Relaxed crystal structures

Rh2Al3 (P-3m1), relaxed in r2SCAN:
{"group": "P-3m1", "cell": {"a": 4.16, "c": 5.094}, "sites": [["Al", "1a", 0, 0, 0], ["Al", "2d", "1/3", "2/3", 0.6461], ["Rh", "2d", "1/3", "2/3", 0.1568]]}
